Orthorhombic MgCu2GeTe2Se2 from first principles

This crystal was derived from MgCu2GeSe4 (I-42m; itself a constructed crystal) by replacing 50% of the Se by Te in an ordered pattern.

Our DFT code relaxed the cell in r2SCAN, with our DFT code's soft PAW datasets, plane waves to 500 eV, Gaussian smearing of 0.02 eV. That geometry also served for G0W0@r2SCAN (VASP). A copy was also relaxed with PBEsol (our DFT code).

Computing times, on virtual CPUs of a shared AMD EPYC server
Method | k-points | One run
r2SCAN (our DFT code) | 6×6×6 | 1.7 min on 1 CPU
r2SCAN (GPAW) | 6×6×6 | not given
PBEsol (our DFT code) | 6×6×6 | 62 s on 1 CPU
revTPSS (VASP) | 6×6×6 | not given
HISS (our DFT code) | 3×3×3 | 78 s on 1 CPU
HSE06 (VASP) | 3×3×3 | not given
G0W0@r2SCAN (VASP) | 3×3×3 | not given
evGW@r2SCAN (VASP) | 2×2×2 | not given
One run is the wall time to compute the 8-atom cell from scratch, at fixed geometry with those k-points, plus any analysis of its bands, orbitals and charges, which differs between methods. Semilocal runs correct the energies, forces and stresses of HISS (our DFT code) and HSE06 (VASP) for a coarse k-mesh, and a single run's time leaves them out.

The G0W0@r2SCAN gap is rough, as its basis and k-mesh aren't fully converged. Spin-orbit coupling is left out of the properties listed below, though the crystal holds Te.

The crystal is orthorhombic (Fmm2). Its primitive cell in extended XYZ format, in Å:
8
Lattice="5.7408 -2.9793 2.9793 5.7408 2.9793 -2.9793 -5.7408 2.97 2.97" pbc="T T T"
Mg 0.228 0 0
Cu 2.739 2.975 -0.005
Cu 2.739 -0.005 2.975
Ge 5.787 0 0
Te 4.199 1.454 -1.454
Te 4.199 -1.454 1.454
Se 1.536 1.602 1.602
Se 7.277 1.368 1.368

At 0 K, r2SCAN finds no imaginary vibration at the zone centre. Its r2SCAN energy of mixing from MgCu2GeSe4 and MgCu2GeTe4 in the I-42m structure is +19 meV/atom.

Method | Band gap (eV) | Formation energy (eV/atom) | Volume per atom (Å³) | Bulk modulus (GPa)
r2SCAN | 0.28 | −0.440 | 25.40 | n/a
G0W0@r2SCAN | 0.61 | n/a | n/a | n/a
PBEsol | 0.00 | −0.330 | 24.91 | 56

The r2SCAN gap is so narrow that the bands may be crossed or inverted. evGW@r2SCAN tends to overestimate gaps. The self-consistent evGW@r2SCAN in the program VASP gives a band gap of 0.60 eV. The hybrid HISS in our DFT code disagrees on the band gap, giving 1.33 eV. The hybrid HSE06 in the program VASP disagrees on the band gap, giving 0.93 eV.